Relaxed structures from a DFT study of Be on In's site at the P core of the 30° Shockley partial in InP (F-43m)

They can include metastable forms and reference structures, such as a clean host or a free molecule. Learned potentials proposed many of the starting structures, and made any amorphous part.

The defect in the dipole's cell (BeIn287P288, charge -1), relaxed in r2SCAN:
576
Lattice="22.3452 -20.4671 0.9988 21.172 20.4671 -0.9253 0 0 16.707" pbc="T T T"
P 13.008 9.788 -0.405
In 27.572 7.258 -0.257
P 27.566 9.818 -0.258
In 15.438 10.631 -0.275
In 29.961 10.756 -0.342
P 17.894 6.38 -0.227
P 25.163 6.391 -0.196
In 20.314 7.225 -0.192
P 20.29 9.781 -0.207
In 22.707 10.629 -0.203
P 15.472 13.194 -0.249
P 22.717 13.186 -0.163
In 17.898 14.043 -0.172
In 25.132 14.028 -0.199
In 25.225 3.833 -0.136
P 17.969 16.602 -0.077
P 25.139 16.586 -0.114
In 20.394 17.469 -0.056
In 15.832 0.41 0.035
In 22.938 0.418 0.023
P 13.504 -0.538 0.141
In 27.994 -2.979 0.234
In 13.454 -3.118 0.3
P 30.529 -7.229 0.392
P 32.976 -3.74 0.369
Be 11.172 -6.505 0.502
In 32.95 -6.32 0.484
P 11.209 -4.312 0.49
P 9.026 -7.179 0.609
In 6.364 -3.022 0.74
In 35.418 -2.924 0.849
P 6.402 -0.454 0.874
In 4.072 0.464 0.994
P 42.965 -0.439 1.1
In 40.57 0.427 1.168
P 4.412 3.001 1.246
P 35.62 -0.391 1.28
In 6.87 3.816 1.306
P 6.925 6.378 1.422
In 35.922 3.899 1.518
P 9.992 -0.702 1.632
P 35.962 6.449 1.557
In 9.361 7.201 1.617
P 11.891 2.904 1.719
P 33.52 3.13 1.687
In 31.148 7.309 1.697
P 31.133 9.846 1.723
In 11.797 10.672 1.665
In 14.298 3.815 1.844
P 14.245 6.376 1.763
P 28.767 6.394 1.825
P 16.658 9.785 1.824
In 26.332 10.637 1.828
In 28.827 3.835 1.886
P 21.53 6.379 1.902
In 16.67 7.225 1.851
In 23.945 7.229 1.89
P 23.919 9.785 1.88
In 19.08 10.633 1.88
P 19.102 13.192 1.919
P 26.368 13.191 1.857
In 21.521 14.044 1.933
P 31.263 -0.452 1.978
P 19.183 2.974 1.953
P 26.429 2.972 1.956
In 21.596 3.823 1.967
P 21.572 16.603 2.029
In 23.987 17.464 1.997
P 24.174 -0.441 2.109
In 12.242 0.384 2.138
In 19.338 0.423 2.133
In 26.574 0.418 2.07
P 16.939 -0.433 2.186
P 19.529 -17.48 2.298
In 21.936 -16.618 2.251
P 22.004 -14.059 2.337
In 24.42 -13.211 2.342
In 21.981 -6.394 2.341
P 21.924 -3.838 2.263
In 17.077 -2.99 2.296
In 24.337 -2.993 2.27
In 33.508 0.664 2.333
In 17.193 -13.184 2.398
P 24.442 -10.652 2.373
P 17.193 -10.633 2.427
In 19.599 -9.791 2.376
In 26.864 -9.81 2.418
P 12.205 -7.167 2.354
P 19.57 -7.236 2.358
P 26.853 -7.25 2.386
In 14.64 -6.421 2.415
P 14.691 -3.856 2.404
P 29.231 -3.839 2.357
In 10.001 -3.195 2.422
In 31.652 -2.949 2.394
In 12.348 -9.707 2.526
In 29.276 -6.396 2.461
P 31.729 -10.688 2.562
P 34.165 -7.218 2.601
In 7.629 -6.458 2.635
In 36.601 -6.397 2.828
P 7.575 -3.901 2.772
In 7.851 0.394 2.8
P 36.66 -3.837 2.92
In 39.108 -3.005 3.018
P 2.979 -0.441 3.1
P 39.37 -0.455 3.238
In 0.592 0.435 3.161
In 36.979 0.382 3.35
P 8.144 2.907 3.377
P 37.095 2.967 3.571
In 34.76 7.311 3.649
In 10.595 3.716 3.745
P 10.587 6.304 3.728
In 32.38 3.997 3.802
P 32.341 6.523 3.79
In 13.003 7.211 3.833
P 13.009 9.786 3.772
In 29.933 10.666 3.822
In 27.56 7.242 3.914
P 27.529 9.795 3.915
In 15.435 10.638 3.902
P 15.461 13.202 3.929
P 15.526 2.968 3.971
P 30.036 2.972 3.961
In 17.953 3.816 4.027
In 25.217 3.824 4.036
P 17.891 6.375 3.951
P 25.154 6.38 3.977
In 20.312 7.224 3.985
P 20.296 9.783 3.968
In 22.713 10.637 3.97
P 22.743 13.197 4.005
In 17.889 14.044 4.01
In 25.165 14.047 3.956
In 30.122 0.392 4.105
P 22.814 2.969 4.063
P 17.947 16.602 4.113
P 25.203 16.611 4.056
In 20.37 17.465 4.125
P 27.731 -0.451 4.196
P 20.577 -0.44 4.207
In 15.654 0.419 4.237
In 22.971 0.417 4.188
P 23.132 -17.473 4.337
In 25.555 -16.615 4.341
In 20.707 -2.994 4.345
In 18.315 -16.623 4.396
P 25.629 -14.057 4.435
In 20.791 -13.206 4.43
P 23.199 -7.243 4.437
In 18.333 -6.397 4.436
P 18.305 -3.841 4.376
P 25.561 -3.848 4.378
In 27.98 -2.994 4.419
P 13.22 -0.443 4.371
P 18.384 -14.06 4.474
In 28.056 -13.215 4.501
P 28.091 -10.651 4.518
P 20.806 -10.646 4.464
In 15.979 -9.786 4.521
In 23.22 -9.801 4.458
P 15.923 -7.237 4.486
In 25.62 -6.404 4.463
P 32.991 -3.728 4.543
In 13.467 -3 4.472
P 13.57 -10.609 4.584
In 30.519 -9.798 4.63
P 30.533 -7.224 4.569
In 11.141 -6.387 4.566
In 32.954 -6.312 4.66
P 11.058 -3.789 4.676
P 8.745 -7.253 4.779
In 6.453 -3.014 4.894
In 35.459 -2.965 5.021
P 6.745 -0.449 4.995
In 4.303 0.421 5.133
In 33.594 0.659 5.129
P 42.884 -0.442 5.291
In 40.494 0.432 5.372
P 4.45 2.978 5.411
P 35.841 -0.466 5.484
In 6.891 3.806 5.459
P 6.936 6.372 5.583
In 35.946 3.916 5.672
P 35.963 6.468 5.729
In 9.367 7.202 5.785
In 11.797 10.675 5.84
P 11.843 2.884 5.927
P 33.563 3.109 5.86
P 14.232 6.36 5.946
In 31.139 7.305 5.898
P 31.127 9.844 5.909
In 14.274 3.793 6.033
In 28.814 3.834 6.028
P 28.757 6.392 5.998
In 16.66 7.218 6.026
P 16.655 9.78 5.997
In 26.319 10.622 6.011
P 19.19 2.975 6.127
P 26.417 2.969 6.13
In 21.602 3.821 6.143
P 21.529 6.376 6.078
In 23.942 7.222 6.065
P 23.908 9.778 6.058
In 19.079 10.629 6.053
P 19.108 13.188 6.088
P 26.312 13.176 6.053
In 21.529 14.043 6.099
P 31.47 -0.38 6.18
P 21.581 16.603 6.191
In 23.995 17.473 6.152
P 16.966 -0.438 6.283
P 24.145 -0.448 6.301
In 19.359 0.423 6.269
In 26.536 0.415 6.271
In 21.921 -16.614 6.43
P 21.917 -3.84 6.449
P 19.511 -17.476 6.476
P 21.997 -14.055 6.515
In 24.412 -13.2 6.52
P 24.442 -10.641 6.55
P 19.554 -7.232 6.533
In 21.971 -6.396 6.518
P 14.705 -3.859 6.536
P 29.258 -3.816 6.53
In 17.093 -2.992 6.455
In 24.33 -2.998 6.452
In 17.197 -13.178 6.573
P 17.188 -10.625 6.607
In 19.596 -9.787 6.555
In 26.866 -9.8 6.597
P 26.861 -7.238 6.564
In 14.741 -6.418 6.599
In 29.287 -6.379 6.637
In 31.681 -2.904 6.569
In 12.103 0.395 6.564
P 31.731 -10.688 6.736
In 12.374 -9.811 6.694
P 12.34 -7.265 6.665
P 34.164 -7.217 6.777
In 7.547 -6.457 6.888
In 9.938 -3.12 6.902
In 36.6 -6.4 7.018
P 7.534 -3.909 6.995
P 36.649 -3.842 7.127
In 39.088 -2.988 7.207
P 3.01 -0.429 7.187
In 7.69 0.436 7.227
In 0.615 0.435 7.277
P 39.309 -0.435 7.461
In 36.917 0.468 7.604
P 8.095 2.959 7.581
P 9.937 -0.642 7.74
P 37.091 3.026 7.76
In 34.756 7.296 7.841
In 10.564 3.741 7.944
P 10.578 6.322 7.908
P 13.01 9.791 7.949
In 32.363 3.909 7.952
P 32.35 6.461 7.96
In 12.999 7.217 8.011
In 29.914 10.644 8.011
P 15.555 2.975 8.144
P 29.998 3.001 8.128
P 17.897 6.389 8.127
In 27.552 7.22 8.097
P 20.29 9.784 8.147
P 27.516 9.775 8.096
In 15.44 10.633 8.079
P 15.476 13.195 8.105
In 30.176 0.454 8.21
P 22.811 2.966 8.244
In 17.968 3.836 8.198
In 25.218 3.818 8.218
P 25.144 6.373 8.157
In 20.317 7.228 8.161
In 22.706 10.629 8.15
P 22.71 13.186 8.19
In 17.904 14.044 8.182
In 25.12 14.033 8.153
P 25.137 16.589 8.238
P 27.782 -0.436 8.343
P 17.97 16.603 8.276
In 20.396 17.469 8.297
P 20.532 -0.434 8.394
In 15.857 0.439 8.389
In 22.937 0.412 8.377
P 23.14 -17.474 8.501
In 25.564 -16.617 8.498
In 20.693 -2.987 8.525
P 13.522 -0.483 8.495
In 18.325 -16.609 8.582
P 25.632 -14.059 8.599
In 20.791 -13.2 8.611
P 20.807 -10.641 8.641
In 23.221 -9.797 8.637
P 23.198 -7.239 8.613
In 18.345 -6.391 8.631
In 25.621 -6.398 8.638
P 18.288 -3.833 8.562
P 25.572 -3.841 8.553
In 27.992 -2.981 8.588
P 18.383 -14.049 8.654
In 28.062 -13.226 8.667
P 28.092 -10.659 8.691
In 15.974 -9.788 8.707
P 15.937 -7.233 8.704
P 30.529 -7.229 8.746
P 32.976 -3.739 8.722
In 13.549 -3.041 8.65
P 13.563 -10.616 8.801
In 30.518 -9.803 8.805
In 11.183 -6.572 8.839
In 32.95 -6.319 8.838
P 11.228 -4.055 8.847
P 8.741 -7.283 8.969
In 6.357 -3.013 9.089
In 35.418 -2.922 9.202
P 6.399 -0.446 9.225
In 4.066 0.465 9.347
P 42.966 -0.439 9.453
In 40.571 0.428 9.52
P 35.62 -0.389 9.632
P 4.41 3.002 9.599
In 6.863 3.828 9.66
P 6.924 6.386 9.776
In 35.92 3.908 9.876
P 35.954 6.462 9.925
P 9.98 -0.651 9.985
P 33.519 3.133 10.043
In 9.362 7.204 9.972
In 11.798 10.674 10.019
P 11.893 2.918 10.074
P 14.246 6.383 10.118
In 31.146 7.294 10.057
P 31.13 9.837 10.086
In 14.303 3.824 10.2
In 28.826 3.828 10.242
P 28.763 6.387 10.18
In 16.672 7.229 10.206
In 23.94 7.224 10.247
P 16.66 9.788 10.179
P 23.909 9.78 10.236
In 19.082 10.635 10.235
In 26.321 10.627 10.194
P 26.318 13.183 10.229
P 31.264 -0.451 10.332
P 19.183 2.975 10.308
P 26.427 2.968 10.311
In 21.596 3.821 10.322
P 21.526 6.377 10.257
P 19.106 13.194 10.275
In 21.527 14.044 10.295
In 26.573 0.414 10.425
P 21.573 16.603 10.383
In 23.987 17.464 10.355
P 16.943 -0.429 10.54
P 24.172 -0.444 10.463
In 12.245 0.403 10.5
In 19.342 0.424 10.489
P 19.528 -17.478 10.65
In 21.936 -16.617 10.603
P 21.921 -3.839 10.619
In 24.335 -2.996 10.625
P 22.003 -14.059 10.688
In 24.419 -13.211 10.695
P 24.441 -10.651 10.725
In 19.595 -9.789 10.734
P 19.558 -7.233 10.724
P 26.851 -7.25 10.738
In 21.974 -6.395 10.698
P 29.231 -3.839 10.71
In 17.092 -2.985 10.657
In 31.651 -2.949 10.747
In 33.508 0.666 10.686
In 17.189 -13.181 10.755
P 17.187 -10.628 10.789
In 26.863 -9.81 10.771
In 14.735 -6.411 10.816
In 29.275 -6.396 10.813
P 14.703 -3.85 10.768
In 9.973 -3.12 10.842
P 31.73 -10.686 10.916
In 12.374 -9.804 10.932
P 12.338 -7.257 10.998
P 34.167 -7.217 10.954
In 7.552 -6.442 11.077
P 7.564 -3.889 11.127
In 36.604 -6.396 11.181
In 7.834 0.419 11.156
P 36.661 -3.837 11.272
In 39.11 -3.005 11.371
P 2.98 -0.441 11.456
In 0.592 0.434 11.515
P 39.371 -0.455 11.59
In 36.98 0.382 11.702
P 8.139 2.923 11.731
P 37.096 2.967 11.923
In 34.76 7.313 12.036
In 10.596 3.718 12.104
P 10.587 6.305 12.083
P 13.009 9.786 12.127
In 32.38 3.997 12.16
P 32.341 6.523 12.152
In 13.003 7.211 12.189
In 29.933 10.665 12.193
P 15.525 2.967 12.325
P 30.036 2.972 12.318
P 17.891 6.375 12.306
P 25.154 6.38 12.332
In 20.312 7.224 12.341
In 27.56 7.242 12.271
P 20.296 9.783 12.324
P 27.529 9.794 12.273
In 15.435 10.638 12.257
In 22.714 10.636 12.331
P 15.461 13.202 12.283
P 22.814 2.969 12.418
In 17.952 3.816 12.382
In 25.217 3.824 12.391
P 22.744 13.196 12.373
In 17.889 14.043 12.364
In 25.167 14.047 12.35
P 25.201 16.612 12.414
In 22.971 0.417 12.543
In 30.122 0.393 12.46
P 17.948 16.601 12.466
In 20.371 17.464 12.48
P 27.732 -0.451 12.551
P 20.577 -0.44 12.563
In 15.654 0.418 12.593
P 23.132 -17.473 12.689
In 18.315 -16.623 12.749
In 25.554 -16.614 12.695
P 18.306 -3.842 12.741
P 25.561 -3.848 12.732
In 20.708 -2.994 12.703
P 13.219 -0.444 12.724
P 18.384 -14.06 12.827
P 25.629 -14.056 12.788
In 20.792 -13.206 12.783
P 20.807 -10.646 12.817
In 23.221 -9.801 12.811
P 23.2 -7.243 12.79
In 18.334 -6.397 12.82
In 25.62 -6.404 12.816
In 13.467 -3.001 12.842
In 27.981 -2.994 12.773
In 28.055 -13.214 12.857
P 28.091 -10.65 12.872
In 15.978 -9.784 12.889
P 15.924 -7.235 12.913
P 30.533 -7.223 12.921
P 32.991 -3.728 12.896
P 13.572 -10.608 13.017
In 30.519 -9.797 12.984
In 32.954 -6.312 13.013
In 11.139 -6.384 13.133
P 11.056 -3.785 13.052
P 8.74 -7.254 13.157
In 6.45 -3.011 13.264
P 6.745 -0.447 13.349
In 35.459 -2.966 13.373
In 4.303 0.422 13.491
In 33.595 0.658 13.483
P 42.885 -0.442 13.645
In 40.496 0.431 13.725
P 35.842 -0.468 13.836
P 4.449 2.979 13.766
In 6.891 3.804 13.821
P 6.936 6.37 13.94
In 35.949 3.907 14.029
P 35.972 6.455 14.096
In 9.366 7.202 14.141
P 33.564 3.108 14.215
In 11.796 10.674 14.194
P 11.84 2.869 14.282
P 14.23 6.353 14.3
In 31.142 7.321 14.258
P 31.132 9.855 14.273
In 14.269 3.784 14.389
In 28.815 3.841 14.384
P 21.532 6.377 14.433
P 28.762 6.399 14.354
In 16.658 7.214 14.381
In 23.946 7.226 14.422
P 16.653 9.777 14.351
P 23.917 9.782 14.415
In 19.077 10.627 14.409
In 26.33 10.63 14.378
P 19.105 13.186 14.445
P 26.359 13.182 14.427
P 31.471 -0.38 14.534
P 19.189 2.973 14.482
P 26.419 2.973 14.484
In 21.602 3.822 14.498
In 21.524 14.043 14.46
P 21.581 16.603 14.546
In 23.995 17.473 14.512
P 16.962 -0.445 14.637
In 19.354 0.42 14.624
In 26.537 0.419 14.625
P 24.147 -0.445 14.656
P 19.512 -17.477 14.828
In 21.922 -16.615 14.783
P 21.92 -3.839 14.805
In 17.076 -3.001 14.816
In 24.332 -2.996 14.806
P 21.998 -14.056 14.866
In 17.201 -13.18 14.929
In 24.413 -13.2 14.874
P 24.443 -10.642 14.902
In 19.6 -9.79 14.912
P 19.569 -7.235 14.9
P 26.863 -7.238 14.916
In 21.98 -6.395 14.876
P 14.692 -3.868 14.902
P 29.259 -3.816 14.883
In 31.681 -2.905 14.923
In 12.096 0.375 14.925
P 17.194 -10.629 14.967
In 26.867 -9.8 14.951
In 14.641 -6.43 15.003
In 29.288 -6.379 14.99
P 31.73 -10.688 15.09
In 12.349 -9.703 15.101
P 34.163 -7.218 15.131
P 12.216 -7.167 15.313
In 7.62 -6.471 15.328
In 9.96 -3.191 15.321
In 36.599 -6.4 15.371
P 7.532 -3.917 15.351
P 36.648 -3.842 15.481
P 3.011 -0.429 15.543
In 39.089 -2.991 15.561
In 0.616 0.435 15.632
In 7.705 0.412 15.586
P 39.311 -0.438 15.815
P 8.1 2.942 15.934
In 36.919 0.46 15.958
P 9.944 -0.691 16.098
P 37.096 3.016 16.114
In 34.754 7.306 16.194
In 10.565 3.734 16.297
In 32.364 3.912 16.306
P 10.577 6.317 16.261
P 32.352 6.462 16.314
In 12.998 7.214 16.365
P 15.546 2.954 16.497
P 29.999 3.003 16.481
In 30.177 0.457 16.563
P 22.818 2.974 16.598
In 17.959 3.824 16.552
P 20.534 -0.431 16.748
P 27.784 -0.434 16.697
P 23.14 -17.474 16.855
In 18.327 -16.613 16.936
In 25.564 -16.617 16.853
P 18.288 -3.833 16.915
P 25.574 -3.839 16.907
In 20.692 -2.986 16.879
P 18.389 -14.054 17.007
P 25.632 -14.059 16.954
In 20.796 -13.203 16.964
In 28.063 -13.228 17.023
P 28.092 -10.661 17.046
P 20.814 -10.645 16.995
In 23.226 -9.798 16.99
P 23.208 -7.24 16.967
In 18.337 -6.392 16.983
In 25.627 -6.396 16.992
In 15.968 -9.783 17.06
P 15.935 -7.231 17.057
P 13.563 -10.614 17.154
In 30.518 -9.804 17.159
